Relaxed structures: F-43m AlP(110) on Fm-3m CaTe(100)

6 cells of AlP(110) on 6 of CaTe(100), with [1-1-1] along [011]; the film is strained by +0.8% and −5.0% in the plane and +1.2% along its normal. The learned potential PET-MAD placed the film on the substrate, for up to three pairs of terminations. DFT then relaxed up to 6 Å on each side of the interface, with the rest of the substrate held and the rest of the film rigid, and the same atoms of each slab alone.

The interface (60 Al, 36 Ca, 60 P and 36 Te atoms), relaxed in r2SCAN+rVV10:
192
Lattice="8.994 0 0 0 13.491 0 0 0 50.4" pbc="T T F"
Te 0.003 -0.001 6.763
Te 4.5 -0.001 6.763
Te 0.003 4.496 6.763
Te 4.5 4.496 6.763
Te 0.003 8.993 6.763
Te 4.5 8.993 6.763
Ca 2.253 2.248 6.928
Ca 6.75 2.248 6.928
Ca 2.253 6.745 6.928
Ca 6.75 6.745 6.928
Ca 2.253 11.242 6.928
Ca 6.75 11.242 6.928
Ca 0.007 0.003 9.969
Ca 4.504 0.003 9.969
Te 2.251 2.25 10.021
Te 6.748 2.25 10.021
Ca 0.007 4.5 9.969
Ca 4.504 4.5 9.969
Te 2.251 6.747 10.021
Te 6.748 6.747 10.021
Ca 0.007 8.997 9.969
Ca 4.504 8.997 9.969
Te 2.251 11.244 10.021
Te 6.748 11.244 10.021
Te 0 0 13.174
Te 4.497 0 13.174
Ca 2.248 2.248 13.174
Ca 6.745 2.248 13.174
Te 0 4.497 13.174
Te 4.497 4.497 13.174
Ca 2.248 6.745 13.174
Ca 6.745 6.745 13.174
Te 0 8.994 13.174
Te 4.497 8.994 13.174
Ca 2.248 11.242 13.174
Ca 6.745 11.242 13.174
Ca 0 0 16.354
Ca 4.497 0 16.354
Te 2.248 2.248 16.354
Te 6.745 2.248 16.354
Ca 0 4.497 16.354
Ca 4.497 4.497 16.354
Te 2.248 6.745 16.354
Te 6.745 6.745 16.354
Ca 0 8.994 16.354
Ca 4.497 8.994 16.354
Te 2.248 11.242 16.354
Te 6.745 11.242 16.354
Te 8.951 0.009 19.521
Ca 2.279 2.204 19.475
Ca 6.704 2.273 19.541
Te 0.032 4.498 19.516
Te 4.436 4.541 19.528
Ca 6.75 6.732 19.488
Ca 2.219 6.761 19.483
Ca 6.791 11.23 19.525
Ca 2.233 11.271 19.507
Te 4.558 13.443 19.548
Te 0.011 8.983 19.612
Te 4.491 8.996 19.556
Te 2.307 2.194 22.537
Te 6.717 6.723 22.538
Ca 8.989 4.382 22.617
Ca 4.452 8.979 22.644
Te 2.25 11.277 22.568
Ca 0.004 0.099 22.686
Te 6.667 2.287 22.681
Ca 4.526 4.526 22.731
Ca 4.479 13.418 22.788
Ca 0.032 8.941 22.954
Te 6.913 11.18 23.091
Te 2.177 6.678 23.327
P 8.022 0.634 25.658
P 4.949 5.182 25.711
P 8.016 7.495 25.73
P 1.904 9.653 25.727
P 1.88 3.022 25.802
Al 7.115 11.97 25.821
P 4.803 12.108 25.77
Al 1.334 7.408 25.92
Al 7.152 5.442 26.248
Al 4.044 10.021 26.348
Al 1.167 0.909 26.357
Al 4.072 3.167 26.37
Al 7.359 1.691 27.685
Al 4.31 6.245 27.744
Al 1.271 10.682 27.747
P 7.951 10.766 27.719
P 8.007 3.973 27.837
P 2.013 6.23 27.835
P 5.046 8.502 27.81
Al 7.392 8.488 27.76
P 5.042 1.728 27.88
Al 1.334 3.989 27.861
P 2.005 12.94 27.924
Al 4.31 12.988 27.861
P 7.979 0.64 29.749
Al 1.296 0.621 29.832
P 2.023 2.863 29.816
Al 4.344 2.893 29.822
Al 7.319 5.118 29.802
P 5.005 5.156 29.756
Al 1.328 7.375 29.787
P 8.002 7.377 29.775
P 1.992 9.633 29.767
Al 4.318 9.599 29.794
P 5.021 11.851 29.803
Al 7.338 11.852 29.75
P 5.013 1.742 31.749
Al 7.321 1.74 31.748
Al 1.325 3.988 31.748
P 8.011 3.99 31.749
P 2.015 6.238 31.749
Al 4.323 6.237 31.748
P 5.013 8.487 31.749
Al 7.321 8.485 31.748
Al 1.325 10.734 31.748
P 8.011 10.735 31.749
P 2.015 12.984 31.749
Al 4.323 12.982 31.748
Al 1.325 0.615 33.703
P 8.011 0.617 33.704
P 2.015 2.866 33.704
Al 4.323 2.864 33.703
P 5.013 5.114 33.704
Al 7.321 5.112 33.703
Al 1.325 7.361 33.703
P 8.011 7.363 33.704
P 2.015 9.611 33.704
Al 4.323 9.609 33.703
P 5.013 11.86 33.704
Al 7.321 11.858 33.703
P 5.013 1.742 35.659
Al 7.321 1.74 35.658
Al 1.325 3.988 35.658
P 8.011 3.99 35.659
P 2.015 6.238 35.659
Al 4.323 6.237 35.658
P 5.013 8.487 35.659
Al 7.321 8.485 35.658
Al 1.325 10.734 35.658
P 8.011 10.735 35.659
P 2.015 12.984 35.659
Al 4.323 12.982 35.658
Al 1.325 0.615 37.613
P 8.011 0.617 37.614
P 2.015 2.866 37.614
Al 4.323 2.864 37.613
P 5.013 5.114 37.614
Al 7.321 5.112 37.613
Al 1.325 7.361 37.613
P 8.011 7.363 37.614
P 2.015 9.611 37.614
Al 4.323 9.609 37.613
P 5.013 11.86 37.614
Al 7.321 11.858 37.613
Al 7.314 1.758 39.538
Al 1.318 4.007 39.538
Al 4.316 6.255 39.538
Al 7.314 8.504 39.538
Al 1.318 10.752 39.538
Al 4.316 13.001 39.538
P 5 1.765 39.586
P 7.998 4.013 39.586
P 2.002 6.262 39.586
P 5 8.51 39.586
P 7.998 10.759 39.586
P 2.002 13.007 39.586
P 8.003 0.614 41.49
P 2.007 2.862 41.49
P 5.005 5.111 41.49
P 8.003 7.359 41.49
P 2.007 9.608 41.49
P 5.005 11.856 41.49
Al 1.317 0.606 41.603
Al 4.315 2.854 41.603
Al 7.313 5.103 41.603
Al 1.317 7.351 41.603
Al 4.315 9.6 41.603
Al 7.313 11.848 41.603
Al 7.084 2.079 43.032
Al 1.088 4.328 43.032
Al 4.086 6.576 43.032
Al 7.084 8.825 43.032
Al 1.088 11.073 43.032
Al 4.086 13.322 43.032
P 4.914 1.871 43.668
P 7.912 4.12 43.668
P 1.916 6.368 43.668
P 4.914 8.617 43.668
P 7.912 10.865 43.668
P 1.916 13.114 43.668

The strained slab of F-43m AlP(110) alone (60 Al and 60 P atoms), relaxed in r2SCAN+rVV10:
120
Lattice="8.994 0 0 0 13.491 0 0 0 32" pbc="T T F"
P 7.921 0.744 6.992
P 1.925 2.993 6.992
P 4.924 5.241 6.992
P 7.923 7.49 6.992
P 1.927 9.739 6.992
P 4.924 11.987 6.991
Al 1.107 0.941 7.622
Al 4.105 3.19 7.621
Al 7.104 5.439 7.621
Al 1.108 7.687 7.621
Al 4.106 9.936 7.621
Al 7.103 12.183 7.621
Al 7.327 1.719 9.061
Al 1.331 3.967 9.061
Al 4.33 6.216 9.061
Al 7.328 8.464 9.061
Al 1.332 10.712 9.061
Al 4.329 12.961 9.061
P 5.013 1.729 9.178
P 8.011 3.978 9.177
P 2.016 6.226 9.177
P 5.014 8.475 9.177
P 8.012 10.724 9.178
P 2.015 12.972 9.178
Al 1.327 0.625 11.134
P 8.002 0.638 11.086
P 2.006 2.886 11.086
Al 4.326 2.874 11.134
P 5.004 5.135 11.086
Al 7.324 5.122 11.134
Al 1.328 7.371 11.134
P 8.003 7.383 11.086
P 2.007 9.632 11.086
Al 4.326 9.619 11.134
P 5.004 11.88 11.086
Al 7.324 11.868 11.134
P 5.019 1.737 13.069
Al 7.327 1.735 13.068
Al 1.331 3.984 13.068
P 8.017 3.986 13.069
P 2.021 6.234 13.069
Al 4.329 6.232 13.068
P 5.019 8.483 13.069
Al 7.327 8.481 13.068
Al 1.331 10.729 13.068
P 8.017 10.731 13.069
P 2.021 12.98 13.069
Al 4.329 12.978 13.068
Al 1.331 0.611 15.023
P 8.017 0.613 15.024
P 2.021 2.861 15.024
Al 4.329 2.86 15.023
P 5.019 5.11 15.024
Al 7.327 5.108 15.023
Al 1.331 7.357 15.023
P 8.017 7.358 15.024
P 2.021 9.607 15.024
Al 4.329 9.605 15.023
P 5.019 11.855 15.024
Al 7.327 11.854 15.023
P 5.019 1.737 16.979
Al 7.327 1.735 16.978
Al 1.331 3.984 16.978
P 8.017 3.986 16.979
P 2.021 6.234 16.979
Al 4.329 6.232 16.978
P 5.019 8.483 16.979
Al 7.327 8.481 16.978
Al 1.331 10.729 16.978
P 8.017 10.731 16.979
P 2.021 12.98 16.979
Al 4.329 12.978 16.978
Al 1.331 0.611 18.933
P 8.017 0.613 18.933
P 2.021 2.861 18.933
Al 4.329 2.86 18.933
P 5.019 5.11 18.933
Al 7.327 5.108 18.933
Al 1.331 7.357 18.933
P 8.017 7.358 18.933
P 2.021 9.607 18.933
Al 4.329 9.605 18.933
P 5.019 11.855 18.933
Al 7.327 11.854 18.933
P 5.006 1.761 20.906
Al 7.32 1.754 20.858
Al 1.324 4.003 20.858
P 8.004 4.009 20.906
P 2.008 6.258 20.906
Al 4.322 6.251 20.858
P 5.006 8.506 20.906
Al 7.32 8.5 20.858
Al 1.324 10.748 20.858
P 8.004 10.755 20.906
P 2.008 13.003 20.906
Al 4.322 12.997 20.858
P 8.008 0.609 22.81
P 2.012 2.858 22.81
P 5.01 5.106 22.81
P 8.008 7.355 22.81
P 2.012 9.603 22.81
P 5.01 11.852 22.81
Al 1.323 0.601 22.923
Al 4.321 2.85 22.923
Al 7.318 5.098 22.923
Al 1.323 7.347 22.923
Al 4.321 9.595 22.923
Al 7.318 11.844 22.923
Al 7.09 2.075 24.352
Al 1.094 4.324 24.352
Al 4.092 6.572 24.352
Al 7.09 8.82 24.352
Al 1.094 11.069 24.352
Al 4.092 13.318 24.352
P 4.919 1.867 24.988
P 7.917 4.116 24.988
P 1.921 6.364 24.988
P 4.919 8.613 24.988
P 7.917 10.861 24.988
P 1.921 13.11 24.988
